Relaxed crystal structures

Rb4CdV5O15Cl (P4), relaxed in r2SCAN:
{"group": "P4", "cell": {"a": 9.14, "c": 5.578}, "sites": [["Rb", "4d", 0.1639, 0.325, 0], ["Cd", "1a", 0, 0, 0.5666], ["V", "1b", 0.5, 0.5, 0.5459], ["V", "4d", 0.1426, 0.6174, 0.5209], ["O", "1b", 0.5, 0.5, 0.262], ["O", "2c", 0, 0.5, 0.6335], ["O", "4d", 0.1136, 0.7864, 0.6236], ["O", "4d", 0.1414, 0.6156, 0.2281], ["O", "4d", 0.3097, 0.5529, 0.635], ["Cl", "1a", 0, 0, 0.1016]]}

NaClO4 (I41/a), no spin, relaxed in r2SCAN:
{"group": "I4_1/a", "origin": 2, "cell": {"a": 4.899, "c": 12.39}, "sites": [["Na", "4b", 0, 0.25, 0.625], ["Cl", "4a", 0, 0.25, 0.125], ["O", "16f", 0.1074, 0.0314, 0.1912]]}

RbAlCl4 (Pnma), relaxed in r2SCAN:
{"group": "Pnma", "cell": {"a": 11.123, "b": 7.076, "c": 9.32}, "sites": [["Rb", "4c", 0.1834, 0.25, 0.1742], ["Al", "4c", 0.0684, 0.25, 0.6888], ["Cl", "4c", 0.2218, 0.25, 0.55], ["Cl", "4c", 0.9026, 0.25, 0.5727], ["Cl", "8d", 0.0776, 0.0048, 0.8245]]}

Cs3RbAl4Cl16 (Pm), relaxed in r2SCAN:
{"group": "Pm", "cell": {"a": 11.63, "b": 7.105, "c": 9.346, "beta": 89.77}, "sites": [["Rb", "1a", 0.182, 0, 0.168], ["Cs", "1b", 0.3188, 0.5, 0.6787], ["Cs", "1b", 0.821, 0.5, 0.8369], ["Cs", "1a", 0.6791, 0, 0.3446], ["Al", "1a", 0.0661, 0, 0.703], ["Al", "1b", 0.4174, 0.5, 0.1998], ["Al", "1b", 0.9253, 0.5, 0.3205], ["Al", "1a", 0.5674, 0, 0.8175], ["Cl", "1a", 0.2011, 0, 0.5467], ["Cl", "1b", 0.2661, 0.5, 0.0696], ["Cl", "1b", 0.7682, 0.5, 0.4422], ["Cl", "1a", 0.7085, 0, 0.9642], ["Cl", "1a", 0.8982, 0, 0.6099], ["Cl", "1b", 0.5714, 0.5, 0.0744], ["Cl", "1b", 0.071, 0.5, 0.4584], ["Cl", "1a", 0.4028, 0, 0.9213], ["Cl", "2c", 0.0852, 0.2415, 0.8395], ["Cl", "2c", 0.4104, 0.2548, 0.3346], ["Cl", "2c", 0.926, 0.2549, 0.1854], ["Cl", "2c", 0.5822, 0.2431, 0.6815]]}

RbClO4 (Pnna), relaxed in r2SCAN:
{"group": "Pnna", "cell": {"a": 5.87, "b": 9.28, "c": 7.897}, "sites": [["Rb", "4d", 0.7354, 0.25, 0.25], ["Cl", "4c", 0.25, 0, 0.1979], ["O", "8e", 0.2645, 0.1278, 0.0931], ["O", "8e", 0.049, 0.0085, 0.304]]}

Cs3RbAl4Cl16 (Pmn21), relaxed in r2SCAN:
{"group": "Pmn2_1", "cell": {"a": 14.231, "b": 9.365, "c": 11.598}, "sites": [["Rb", "2a", 0, 0.9104, 0.18], ["Cs", "2a", 0, 0.0835, 0.6747], ["Cs", "4b", 0.2555, 0.4194, 0.3169], ["Al", "2a", 0, 0.4448, 0.0646], ["Al", "2a", 0, 0.5602, 0.564], ["Al", "4b", 0.2489, 0.9412, 0.4209], ["Cl", "2a", 0, 0.2855, 0.1966], ["Cl", "2a", 0, 0.3548, 0.8949], ["Cl", "4b", 0.1209, 0.58, 0.0859], ["Cl", "2a", 0, 0.702, 0.7092], ["Cl", "2a", 0, 0.6697, 0.4021], ["Cl", "4b", 0.1211, 0.4236, 0.5759], ["Cl", "4b", 0.2544, 0.8086, 0.2704], ["Cl", "4b", 0.2389, 0.8186, 0.5757], ["Cl", "4b", 0.1285, 0.0786, 0.4045], ["Cl", "4b", 0.3727, 0.0729, 0.4244]]}

Cs3RbAl4Cl16 (P-4), relaxed in r2SCAN:
{"group": "P-4", "cell": {"a": 6.888, "c": 16.857}, "sites": [["Rb", "1b", 0, 0, 0.5], ["Cs", "1c", 0.5, 0.5, 0], ["Cs", "2g", 0, 0.5, 0.7469], ["Al", "1a", 0, 0, 0], ["Al", "1d", 0.5, 0.5, 0.5], ["Al", "2g", 0, 0.5, 0.2568], ["Cl", "4h", 0.2395, 0.0906, 0.0727], ["Cl", "4h", 0.7325, 0.6129, 0.5715], ["Cl", "4h", 0.7627, 0.4077, 0.1832], ["Cl", "4h", 0.2616, 0.9036, 0.6709]]}
